Relaxed structures: I41md NbP(001) on Fd-3m Si(111)

8 cells of NbP(001) on 7 of Si(111), with [100] along [1-21]; the film is strained by +0.8% and −0.3% in the plane and −0.2% along its normal. The learned potential PET-MAD placed the film on the substrate, for up to three pairs of terminations. DFT then relaxed up to 6 Å on each side of the interface, with the rest of the substrate held and the rest of the film rigid, and the same atoms of each slab alone.

The strained slab of I41md NbP(001) alone (40 Nb and 40 P atoms), relaxed in r2SCAN+rVV10:
80
Lattice="0 6.6516 0 -13.441 -3.3258 0 0 0 25.6" pbc="T T F"
Nb -12.484 -2.409 6.669
Nb -12.482 0.916 6.668
Nb -9.123 0.916 6.669
Nb -5.763 0.916 6.668
Nb -2.401 0.916 6.669
Nb -9.122 4.243 6.668
Nb -5.762 4.243 6.669
Nb -2.404 4.243 6.668
P -10.803 -0.747 7.464
P -7.442 -0.747 7.464
P -4.082 -0.746 7.464
P -10.803 2.58 7.463
P -7.442 2.58 7.463
P -4.082 2.579 7.463
P -0.722 2.58 7.463
P -0.722 5.904 7.463
Nb -12.483 -0.746 9.384
Nb -9.123 -0.746 9.384
Nb -5.763 -0.746 9.384
Nb -12.483 2.58 9.384
Nb -9.123 2.58 9.384
Nb -5.763 2.579 9.384
Nb -2.402 2.579 9.384
Nb -2.402 5.905 9.384
P -10.803 -2.409 10.334
P -10.803 0.917 10.334
P -7.443 0.917 10.334
P -4.082 0.917 10.334
P -0.722 0.917 10.334
P -7.443 4.242 10.334
P -4.083 4.243 10.334
P -0.722 4.243 10.334
Nb -10.803 -0.746 12.233
Nb -7.443 -0.746 12.233
Nb -4.082 -0.746 12.233
Nb -10.803 2.58 12.233
Nb -7.443 2.58 12.233
Nb -4.082 2.58 12.233
Nb -0.722 2.58 12.233
Nb -0.722 5.906 12.233
P -12.483 -2.409 13.172
P -12.483 0.917 13.172
P -9.123 0.917 13.172
P -5.763 0.917 13.172
P -2.402 0.917 13.172
P -9.123 4.243 13.172
P -5.763 4.243 13.172
P -2.402 4.243 13.172
Nb -10.802 -2.415 15.057
Nb -10.802 0.911 15.057
Nb -7.442 0.911 15.057
Nb -4.082 0.911 15.057
Nb -0.721 0.911 15.057
Nb -7.442 4.237 15.057
Nb -4.082 4.237 15.057
Nb -0.721 4.237 15.057
P -12.482 -0.753 16.02
P -9.121 -0.753 16.02
P -5.761 -0.753 16.02
P -12.482 2.573 16.02
P -9.121 2.573 16.02
P -5.761 2.573 16.02
P -2.401 2.573 16.02
P -2.401 5.899 16.02
Nb -12.479 -2.417 17.959
Nb -12.479 0.909 17.959
Nb -9.119 0.909 17.959
Nb -5.759 0.909 17.959
Nb -2.399 0.909 17.959
Nb -9.119 4.235 17.959
Nb -5.759 4.235 17.959
Nb -2.399 4.235 17.959
P -10.802 -0.754 18.834
P -7.442 -0.754 18.834
P -4.082 -0.754 18.834
P -10.802 2.572 18.834
P -7.442 2.572 18.834
P -4.082 2.572 18.834
P -0.721 2.572 18.834
P -0.721 5.898 18.834
